Relaxed surfaces of MoWO6 (Pc)

Miller indices refer to the conventional cell with roughly a = 5.3 Å, b = 5.2 Å, c = 7.7 Å, beta = 91.5°. A slab's termination, or an adsorbate's site, needn't be the most stable one. Unless it was free, the lattice is the bulk crystal's, which may come from another functional.

A (010) slab (4 Mo, 24 O and 4 W atoms), relaxed in r2SCAN:
32
Lattice="5.2806 0 0 -0.2241 7.7592 0 0 0 25.8489" pbc="T T F"
O -0.086 3.856 7.065
Mo -0.055 3.841 8.727
O 1.299 2.689 9.137
O 3.798 5.273 9.134
O 3.895 2.661 9.268
O 1.059 5.334 9.29
O 2.623 0.123 9.816
W 2.579 1.775 10.416
W 2.548 5.628 10.378
O 2.53 4.05 11.092
O 1.113 1.693 11.537
O 3.846 6.39 11.619
O 3.796 1.685 11.735
O 1.236 6.405 11.781
O -0.104 4.066 12.32
Mo -0.019 2.465 12.934
Mo -0.131 6.345 12.915
O 0.008 0.187 13.528
O 1.348 2.526 14.068
O 3.684 5.564 14.114
O 3.958 2.51 14.23
O 1.001 5.572 14.312
O 2.642 0.17 14.757
W 2.467 5.654 15.433
W 2.66 1.749 15.471
O 2.511 4.003 16.033
O 1.171 1.454 16.559
O 3.783 6.541 16.581
O 3.91 1.393 16.715
O 1.187 6.569 16.712
Mo -0.167 7.721 17.122
O -0.198 7.736 18.784
